Relaxed structures: Fm-3m Ag(111) on Fm-3m LaMg3(111)

13 cells of Ag(111) on 4 of LaMg3(111), with [4-1-3] along [10-1]; the film is strained by +1.5% and +1.5% in the plane and −1.0% along its normal. The learned potential PET-MAD placed the film on the substrate, for up to three pairs of terminations. DFT then relaxed up to 6 Å on each side of the interface, with the rest of the substrate held and the rest of the film rigid, and the same atoms of each slab alone.

The interface (Ag65La12Mg36), relaxed in r2SCAN+rVV10:
113
Lattice="10.5636 0 0 -5.2818 9.1483 0 0 0 35.84" pbc="T T F"
Mg 0.001 3.056 6.619
Mg 5.283 3.056 6.619
Mg -2.64 7.63 6.619
Mg 2.642 7.63 6.619
Mg 0.002 0.007 7.184
Mg 5.283 0.007 7.184
Mg -2.639 4.581 7.184
Mg 2.642 4.581 7.184
La 2.642 1.533 8.353
La 7.924 1.533 8.353
La 0.001 6.107 8.353
La 5.283 6.107 8.353
Mg 0.003 3.056 9.576
Mg 5.285 3.056 9.576
Mg -2.638 7.63 9.576
Mg 2.644 7.63 9.576
Mg 0.001 0.001 10.55
Mg 5.283 0.001 10.55
Mg -2.64 4.575 10.55
Mg 2.642 4.575 10.55
Mg 2.641 1.525 11.637
Mg 7.923 1.525 11.637
Mg 0 6.099 11.637
Mg 5.282 6.099 11.637
La 0 3.049 12.716
La 5.282 3.049 12.716
La -2.641 7.624 12.716
La 2.641 7.624 12.716
Mg 0.008 9.142 13.765
Mg 2.643 4.585 13.868
Mg 7.918 4.557 13.852
Mg -5.261 9.144 13.855
Mg 7.935 1.488 14.833
Mg 2.657 1.562 14.839
Mg -0.049 6.102 14.836
Mg 5.275 6.104 14.846
Mg 5.448 3.102 15.917
Mg 2.563 7.432 15.922
Mg -2.793 7.778 15.922
Mg -0.017 3.057 15.984
La 5.284 0.009 16.97
La -2.51 4.791 17.141
La 10.296 0.01 17.15
La 2.742 4.336 17.176
Mg 2.53 1.212 18.006
Mg 7.734 1.778 17.991
Mg 5.281 6.098 17.982
Mg 0.29 6.158 18.001
Ag 5.485 3.138 18.74
Ag 2.628 7.381 18.742
Ag -2.827 7.725 18.735
Ag 0.474 1.444 19.998
Ag -1.648 3.409 19.993
Ag 1.111 4.259 20
Ag -0.067 9.11 20.032
Ag 3.871 5.121 20.138
Ag 6.81 5.349 20.134
Ag 5.126 7.793 20.134
Ag 8.198 0.566 20.204
Ag 3.298 2.286 20.206
Ag -1.011 6.271 20.205
Ag 6.468 1.165 22.336
Ag 0.398 7.512 22.345
Ag 3.642 0.46 22.351
Ag 9.358 1.857 22.398
Ag 1.61 2.608 22.398
Ag 4.526 3.334 22.402
Ag 7.328 3.91 22.396
Ag -0.448 4.673 22.405
Ag 2.352 5.405 22.394
Ag 5.275 6.097 22.431
Ag -2.522 6.838 22.396
Ag 3.246 8.123 22.392
Ag -4.436 8.967 22.396
Ag 9.75 0.235 24.702
Ag 2.031 0.939 24.702
Ag 4.875 1.643 24.702
Ag 7.719 2.346 24.702
Ag -0.001 3.05 24.702
Ag 2.843 3.754 24.702
Ag 5.687 4.457 24.702
Ag -2.032 5.161 24.702
Ag 0.812 5.865 24.702
Ag 3.656 6.569 24.702
Ag -4.064 7.272 24.702
Ag -1.22 7.976 24.702
Ag 1.624 8.68 24.702
Ag 5.285 0 27.024
Ag 8.129 0.704 27.024
Ag 0.409 1.407 27.024
Ag 3.253 2.111 27.024
Ag 6.098 2.815 27.024
Ag -1.622 3.518 27.024
Ag 1.222 4.222 27.024
Ag 4.066 4.926 27.024
Ag 6.91 5.63 27.024
Ag -0.809 6.333 27.024
Ag 2.035 7.037 27.024
Ag 4.879 7.741 27.024
Ag -2.841 8.444 27.024
Ag 3.658 0.47 29.354
Ag 6.502 1.174 29.354
Ag 9.346 1.878 29.354
Ag 1.626 2.582 29.354
Ag 4.47 3.285 29.354
Ag 7.314 3.989 29.354
Ag -0.405 4.693 29.354
Ag 2.439 5.396 29.354
Ag 5.283 6.1 29.354
Ag -2.437 6.804 29.354
Ag 0.407 7.508 29.354
Ag 3.251 8.211 29.354
Ag -4.468 8.915 29.354

The strained slab of Fm-3m Ag(111) alone (Ag65), relaxed in r2SCAN+rVV10:
65
Lattice="10.5636 0 0 -5.2818 9.1483 0 0 0 22.4" pbc="T T F"
Ag 5.267 0.017 6.582
Ag 8.111 0.721 6.582
Ag 0.392 1.425 6.582
Ag 3.237 2.129 6.581
Ag 6.079 2.832 6.583
Ag -1.64 3.535 6.582
Ag 1.204 4.24 6.582
Ag 4.048 4.944 6.582
Ag 6.892 5.647 6.582
Ag -0.828 6.351 6.582
Ag 2.017 7.055 6.582
Ag 4.861 7.759 6.582
Ag -2.859 8.462 6.581
Ag 3.639 0.48 8.887
Ag 6.484 1.183 8.887
Ag 9.328 1.886 8.886
Ag 1.608 2.59 8.886
Ag 4.452 3.295 8.887
Ag 7.296 3.998 8.887
Ag -0.425 4.701 8.887
Ag 2.42 5.405 8.887
Ag 5.264 6.109 8.886
Ag -2.455 6.813 8.886
Ag 0.389 7.516 8.887
Ag 3.234 8.22 8.887
Ag -4.486 8.924 8.887
Ag 9.737 0.243 11.197
Ag 2.017 0.947 11.197
Ag 4.861 1.65 11.197
Ag 7.705 2.354 11.197
Ag -0.014 3.058 11.197
Ag 2.83 3.762 11.197
Ag 5.674 4.465 11.197
Ag -2.046 5.169 11.197
Ag 0.799 5.873 11.197
Ag 3.643 6.576 11.197
Ag -4.077 7.28 11.197
Ag -1.233 7.984 11.197
Ag 1.611 8.688 11.197
Ag 5.272 0.008 13.519
Ag 8.116 0.711 13.519
Ag 0.396 1.415 13.519
Ag 3.24 2.119 13.519
Ag 6.084 2.822 13.519
Ag -1.635 3.526 13.519
Ag 1.209 4.23 13.519
Ag 4.053 4.934 13.519
Ag 6.897 5.637 13.519
Ag -0.823 6.341 13.519
Ag 2.021 7.045 13.519
Ag 4.865 7.748 13.519
Ag -2.854 8.452 13.519
Ag 3.644 0.478 15.849
Ag 6.489 1.182 15.849
Ag 9.332 1.886 15.849
Ag 1.613 2.589 15.849
Ag 4.457 3.293 15.849
Ag 7.301 3.997 15.849
Ag -0.418 4.7 15.849
Ag 2.426 5.404 15.849
Ag 5.27 6.108 15.849
Ag -2.45 6.812 15.849
Ag 0.394 7.515 15.849
Ag 3.238 8.219 15.849
Ag -4.481 8.923 15.849

The interface (Ag65La12Mg36), relaxed in r2SCAN+rVV10:
113
Lattice="10.5636 0 0 -5.2818 9.1483 0 0 0 38.4" pbc="T T F"
Mg 2.645 1.53 7.592
Mg 7.927 1.53 7.592
Mg 0.004 6.104 7.592
Mg 5.286 6.104 7.592
Mg 0.006 3.052 8.84
Mg 5.287 3.052 8.84
Mg -2.635 7.626 8.84
Mg 2.646 7.626 8.84
Mg 0.005 0.003 9.119
Mg 5.287 0.003 9.119
Mg -2.636 4.577 9.119
Mg 2.646 4.577 9.119
La 2.643 1.532 10.675
La 7.925 1.532 10.675
La 0.002 6.107 10.675
La 5.284 6.107 10.675
Mg 0.005 3.055 11.874
Mg 5.287 3.055 11.874
Mg -2.636 7.629 11.874
Mg 2.646 7.629 11.874
Mg 0 0 12.856
Mg 5.282 0 12.856
Mg -2.641 4.574 12.856
Mg 2.641 4.574 12.856
Mg 2.641 1.525 13.934
Mg 7.923 1.525 13.934
Mg 0 6.099 13.934
Mg 5.282 6.099 13.934
La 5.287 3.044 15.048
La 0 3.07 15.171
La -2.619 7.61 15.174
La 2.628 7.605 15.177
Mg 0.002 0 16.021
Mg 5.307 0.035 16.121
Mg 2.66 4.531 16.117
Mg 7.875 4.574 16.118
Mg 2.647 1.483 17.049
Mg 7.954 1.536 17.055
Mg 5.254 6.111 17.065
Mg 0.004 6.087 17.238
Mg 5.281 3.054 18.182
Mg 0.533 3.054 18.501
Mg -2.874 7.143 18.506
Mg 2.331 8.06 18.494
La 5.265 9.129 19.222
La 4.719 0.045 19.293
La 8.178 4.07 19.282
La 2.915 5.031 19.285
Ag 2.354 2.277 20.944
Ag 7.386 0.925 21.01
Ag 5.269 3.077 20.987
Ag 6.027 5.967 20.963
Ag 0.443 4.523 21.31
Ag -1.622 6.468 21.294
Ag 1.089 7.275 21.294
Ag -0.524 1.946 21.426
Ag 3.792 7.744 21.424
Ag -3.337 8.618 21.426
Ag 4.472 0.566 22.022
Ag 7.849 3.671 22.023
Ag 3.45 4.995 22.022
Ag 10.533 0.001 23.545
Ag 0.837 2.867 23.766
Ag -3.272 6.972 23.765
Ag -0.438 7.718 23.835
Ag 2.352 8.48 23.767
Ag 2.639 0.598 23.944
Ag 5.951 1.569 23.897
Ag 8.679 2.017 23.938
Ag 3.623 3.182 23.873
Ag 6.169 4.404 23.862
Ag -1.193 4.953 23.854
Ag 1.564 5.667 23.851
Ag 4.435 6.544 23.947
Ag 8.926 0.484 26.184
Ag 1.206 1.188 26.184
Ag 4.05 1.891 26.184
Ag 6.894 2.595 26.184
Ag -0.825 3.299 26.184
Ag 2.019 4.003 26.184
Ag 4.863 4.706 26.184
Ag -2.857 5.41 26.184
Ag -0.013 6.114 26.184
Ag 2.831 6.817 26.184
Ag 5.676 7.521 26.184
Ag -2.044 8.225 26.184
Ag 0.8 8.929 26.184
Ag 4.46 0.249 28.507
Ag 7.305 0.952 28.507
Ag -0.415 1.656 28.507
Ag 2.429 2.36 28.507
Ag 5.273 3.064 28.507
Ag 8.117 3.767 28.507
Ag 0.398 4.471 28.507
Ag 3.242 5.175 28.507
Ag 6.086 5.878 28.507
Ag -1.634 6.582 28.507
Ag 1.21 7.286 28.507
Ag 4.054 7.99 28.507
Ag -3.665 8.693 28.507
Ag 10.553 0.015 30.836
Ag 2.833 0.719 30.836
Ag 5.677 1.423 30.836
Ag 8.521 2.127 30.836
Ag 0.802 2.83 30.836
Ag 3.646 3.534 30.836
Ag 6.49 4.238 30.836
Ag -1.23 4.942 30.836
Ag 1.615 5.645 30.836
Ag 4.458 6.349 30.836
Ag -3.261 7.053 30.836
Ag -0.417 7.756 30.836
Ag 2.427 8.46 30.836

The interface (Ag65La12Mg36), relaxed in r2SCAN+rVV10:
113
Lattice="10.5636 0 0 -5.2818 9.1483 0 0 0 36" pbc="T T F"
La 0.001 0.008 6.538
La 5.283 0.008 6.538
La -2.64 4.582 6.538
La 2.642 4.582 6.538
Mg 2.645 1.53 7.708
Mg 7.927 1.53 7.708
Mg 0.004 6.105 7.708
Mg 5.286 6.105 7.708
Mg -0.001 3.053 8.645
Mg 5.28 3.053 8.645
Mg -2.642 7.627 8.645
Mg 2.64 7.627 8.645
Mg 0.001 0.002 9.735
Mg 5.282 0.002 9.735
Mg -2.64 4.577 9.735
Mg 2.642 4.577 9.735
La 2.64 1.527 10.859
La 7.922 1.527 10.859
La -0.001 6.101 10.859
La 5.281 6.101 10.859
Mg 0 3.049 11.897
Mg 5.282 3.049 11.897
Mg -2.641 7.624 11.897
Mg 2.641 7.624 11.897
Mg 0 0 12.975
Mg 5.282 0 12.975
Mg -2.641 4.574 12.975
Mg 2.641 4.574 12.975
Mg 7.92 1.538 14.009
Mg 5.255 6.096 14.049
Mg 2.636 1.538 14.051
Mg 0.006 6.102 14.053
La -0.011 3.039 15.068
La 5.305 3.04 15.071
La -2.648 7.619 15.07
La 2.639 7.661 15.069
Mg 2.646 4.571 16.643
Mg 0.019 0.011 17.009
Mg -2.648 4.585 16.969
Mg -0.007 9.127 16.996
Mg 7.917 1.538 17.267
Mg -0.011 6.013 17.315
Mg 5.202 6.161 17.324
Mg 2.723 1.562 17.352
Mg -2.638 7.61 18.141
Mg 0.024 2.906 18.188
Mg 5.423 3.152 18.188
Mg 2.476 7.693 18.192
Ag 2.608 4.627 19.729
Ag 6.596 0.526 19.928
Ag 7.662 3.202 19.949
Ag 9.446 0.955 19.959
Ag 1.698 1.781 20.104
Ag 5.54 5.231 20.091
Ag 0.593 6.847 20.087
Ag -4.328 8.144 20.137
Ag -1.434 8.893 20.149
Ag -2.242 5.986 20.188
Ag 4.419 2.466 20.393
Ag -0.174 4.141 20.381
Ag 3.612 7.269 20.396
Ag 7.899 1.574 22.398
Ag 1.818 7.962 22.445
Ag 2.215 0.171 22.474
Ag 5.083 0.837 22.522
Ag 0.129 2.267 22.451
Ag 2.898 2.998 22.534
Ag 5.91 3.646 22.457
Ag -1.892 4.377 22.531
Ag 1.063 5.195 22.526
Ag 3.882 5.671 22.531
Ag 6.663 6.512 22.473
Ag -1.036 7.202 22.475
Ag 4.672 8.645 22.528
Ag 0.6 0.637 24.808
Ag 3.444 1.341 24.808
Ag 6.288 2.045 24.808
Ag -1.431 2.748 24.808
Ag 1.413 3.452 24.808
Ag 4.257 4.156 24.808
Ag 7.101 4.859 24.808
Ag -0.619 5.563 24.808
Ag 2.226 6.267 24.808
Ag 5.07 6.971 24.808
Ag -2.65 7.674 24.808
Ag 0.194 8.378 24.808
Ag 3.038 9.082 24.808
Ag 6.699 0.402 27.13
Ag 9.543 1.105 27.13
Ag 1.823 1.809 27.13
Ag 4.667 2.513 27.13
Ag 7.511 3.216 27.13
Ag -0.208 3.92 27.13
Ag 2.636 4.624 27.13
Ag 5.48 5.328 27.13
Ag -2.24 6.031 27.13
Ag 0.604 6.735 27.13
Ag 3.448 7.439 27.13
Ag -4.271 8.143 27.13
Ag -1.427 8.846 27.13
Ag 2.228 0.169 29.46
Ag 5.072 0.872 29.46
Ag 7.916 1.576 29.46
Ag 0.196 2.28 29.46
Ag 3.04 2.983 29.46
Ag 5.884 3.687 29.46
Ag -1.835 4.391 29.46
Ag 1.009 5.095 29.46
Ag 3.853 5.798 29.46
Ag 6.697 6.502 29.46
Ag -1.023 7.206 29.46
Ag 1.821 7.909 29.46
Ag 4.665 8.613 29.46
